Relaxed crystal structures

Cs2Na3InO4 (P21/c), relaxed in r2SCAN:
{"group": "P2_1/c", "cell": {"a": 6.347, "b": 10.177, "c": 12.49, "beta": 111.71}, "sites": [["Cs", "4e", 0.2171, 0.2285, 0.1085], ["Cs", "4e", 0.2226, 0.0025, 0.8642], ["Na", "4e", 0.111, 0.7451, 0.2006], ["Na", "4e", 0.1369, 0.0105, 0.4314], ["Na", "4e", 0.409, 0.5283, 0.7944], ["In", "4e", 0.3982, 0.7158, 0.0641], ["O", "4e", 0.2383, 0.5653, 0.1223], ["O", "4e", 0.2586, 0.1798, 0.3502], ["O", "4e", 0.2791, 0.6896, 0.8865], ["O", "4e", 0.287, 0.6075, 0.6085]]}

Na3Au2InO4 (I222), relaxed in r2SCAN:
{"group": "I222", "cell": {"a": 5.211, "b": 10.692, "c": 6.083}, "sites": [["In", "2a", 0, 0, 0], ["Na", "2c", 0, 0, 0.5], ["Na", "4h", 0.5, 0.241, 0], ["Au", "4j", 0, 0.5, 0.7547], ["O", "8k", 0.19, 0.1164, 0.2288]]}

Y3InO4Br2 (P4/mmm), relaxed in r2SCAN:
{"group": "P4/mmm", "cell": {"a": 3.91, "c": 13.035}, "sites": [["Y", "1a", 0, 0, 0], ["Y", "2h", 0.5, 0.5, 0.1751], ["O", "4i", 0, 0.5, 0.1056], ["Br", "2g", 0, 0, 0.341], ["In", "1d", 0.5, 0.5, 0.5]]}

Li3Sr2InO4 (R3m), relaxed in r2SCAN:
{"group": "R3m", "cell": {"a": 3.462, "c": 42.144}, "sites": [["In", "3a", 0, 0, 0.3333], ["Sr", "3a", 0, 0, 0.7381], ["Sr", "3a", 0, 0, 0.8733], ["Li", "3a", 0, 0, 0.1244], ["Li", "3a", 0, 0, 0.4868], ["Li", "3a", 0, 0, 0.2597], ["O", "3a", 0, 0, 0.0341], ["O", "3a", 0, 0, 0.4392], ["O", "3a", 0, 0, 0.1683], ["O", "3a", 0, 0, 0.5744]]}

Ca2InO(OH)3 (R3m), relaxed in r2SCAN:
{"group": "R3m", "cell": {"a": 3.507, "c": 37.363}, "sites": [["Ca", "3a", 0, 0, 0], ["Ca", "3a", 0, 0, 0.8698], ["In", "3a", 0, 0, 0.7424], ["O", "3a", 0, 0, 0.3696], ["O", "3a", 0, 0, 0.5066], ["O", "3a", 0, 0, 0.2358], ["O", "3a", 0, 0, 0.6367], ["H", "3a", 0, 0, 0.4809], ["H", "3a", 0, 0, 0.2615], ["H", "3a", 0, 0, 0.6109]]}

Ca2InO(OH)3 (P3m1), relaxed in r2SCAN:
{"group": "P3m1", "cell": {"a": 3.555, "c": 12.755}, "sites": [["Ca", "1a", 0, 0, 0], ["Ca", "1a", 0, 0, 0.6199], ["In", "1b", "1/3", "2/3", 0.2517], ["O", "1b", "1/3", "2/3", 0.0947], ["O", "1c", "2/3", "1/3", 0.5313], ["O", "1b", "1/3", "2/3", 0.7114], ["O", "1c", "2/3", "1/3", 0.9109], ["H", "1c", "2/3", "1/3", 0.4561], ["H", "1b", "1/3", "2/3", 0.7868], ["H", "1c", "2/3", "1/3", 0.8354]]}

Sr2InO(OH)3 (P3m1), relaxed in r2SCAN:
{"group": "P3m1", "cell": {"a": 3.834, "c": 12.96}, "sites": [["Sr", "1a", 0, 0, 0], ["Sr", "1a", 0, 0, 0.6167], ["In", "1b", "1/3", "2/3", 0.2536], ["O", "1b", "1/3", "2/3", 0.099], ["O", "1c", "2/3", "1/3", 0.5261], ["O", "1b", "1/3", "2/3", 0.7117], ["O", "1c", "2/3", "1/3", 0.9089], ["H", "1c", "2/3", "1/3", 0.452], ["H", "1b", "1/3", "2/3", 0.7859], ["H", "1c", "2/3", "1/3", 0.8346]]}

InTa2O4F3 (P4mm), relaxed in r2SCAN:
{"group": "P4mm", "cell": {"a": 3.858, "c": 10.693}, "sites": [["Ta", "1a", 0, 0, 0.1935], ["Ta", "1a", 0, 0, 0.8068], ["F", "1a", 0, 0, 0.0102], ["F", "1a", 0, 0, 0.3825], ["F", "1a", 0, 0, 0.6275], ["O", "2c", 0.5, 0, 0.2081], ["O", "2c", 0.5, 0, 0.8215], ["In", "1b", 0.5, 0.5, 0.4564]]}

Ca2InO(OH)3 (P-3m1), relaxed in r2SCAN:
{"group": "P-3m1", "cell": {"a": 3.507, "c": 23.481}, "sites": [["In", "2d", "1/3", "2/3", 0.0677], ["O", "2d", "2/3", "1/3", 0.1321], ["Ca", "2c", 0, 0, 0.1878], ["O", "2d", "1/3", "2/3", 0.2375], ["H", "2d", "1/3", "2/3", 0.2785], ["H", "2d", "2/3", "1/3", 0.3049], ["O", "2d", "2/3", "1/3", 0.3459], ["Ca", "2c", 0, 0, 0.3958], ["O", "2d", "1/3", "2/3", 0.4458], ["H", "2d", "1/3", "2/3", 0.4867]]}

Ca2InO(OH)3 (P21/m), relaxed in r2SCAN:
{"group": "P2_1/m", "cell": {"a": 6.21, "b": 3.421, "c": 12.888, "beta": 105.97}, "sites": [["Ca", "2e", 0.8627, 0.25, 0.1966], ["Ca", "2e", 0.3615, 0.75, 0.198], ["In", "2e", 0.2407, 0.75, 0.4253], ["O", "2e", 0.477, 0.25, 0.1033], ["O", "2e", 0.9804, 0.75, 0.1021], ["O", "2e", 0.2391, 0.25, 0.303], ["O", "2e", 0.7528, 0.75, 0.292], ["H", "2e", 0.4285, 0.25, 0.0257], ["H", "2e", 0.9354, 0.75, 0.0245], ["H", "2e", 0.76, 0.75, 0.3677]]}

Ca2InO(OH)3 (R3m), relaxed in HSEsol:
{"group": "R3m", "cell": {"a": 3.473, "c": 37.117}, "sites": [["Ca", "3a", 0, 0, 0], ["Ca", "3a", 0, 0, 0.87], ["In", "3a", 0, 0, 0.7423], ["O", "3a", 0, 0, 0.3697], ["O", "3a", 0, 0, 0.5068], ["O", "3a", 0, 0, 0.2361], ["O", "3a", 0, 0, 0.6367], ["H", "3a", 0, 0, 0.481], ["H", "3a", 0, 0, 0.2619], ["H", "3a", 0, 0, 0.6107]]}

Mg2InO(OH)3 (P21/m), relaxed in HSEsol:
{"group": "P2_1/m", "cell": {"a": 5.384, "b": 3.077, "c": 11.972, "beta": 100.49}, "sites": [["Mg", "2e", 0.8323, 0.25, 0.1986], ["Mg", "2e", 0.3295, 0.75, 0.1929], ["In", "2e", 0.2235, 0.75, 0.4322], ["O", "2e", 0.4601, 0.25, 0.1061], ["O", "2e", 0.9623, 0.75, 0.1093], ["O", "2e", 0.1971, 0.25, 0.2964], ["O", "2e", 0.695, 0.75, 0.2815], ["H", "2e", 0.4265, 0.25, 0.0245], ["H", "2e", 0.9266, 0.75, 0.0277], ["H", "2e", 0.7066, 0.75, 0.3627]]}

Sr2InO(OH)3 (R3m), relaxed in r2SCAN:
{"group": "R3m", "cell": {"a": 3.749, "c": 37.74}, "sites": [["Sr", "3a", 0, 0, 0], ["Sr", "3a", 0, 0, 0.8669], ["In", "3a", 0, 0, 0.7424], ["O", "3a", 0, 0, 0.3718], ["O", "3a", 0, 0, 0.5022], ["O", "3a", 0, 0, 0.2346], ["O", "3a", 0, 0, 0.6351], ["H", "3a", 0, 0, 0.4768], ["H", "3a", 0, 0, 0.2601], ["H", "3a", 0, 0, 0.6096]]}
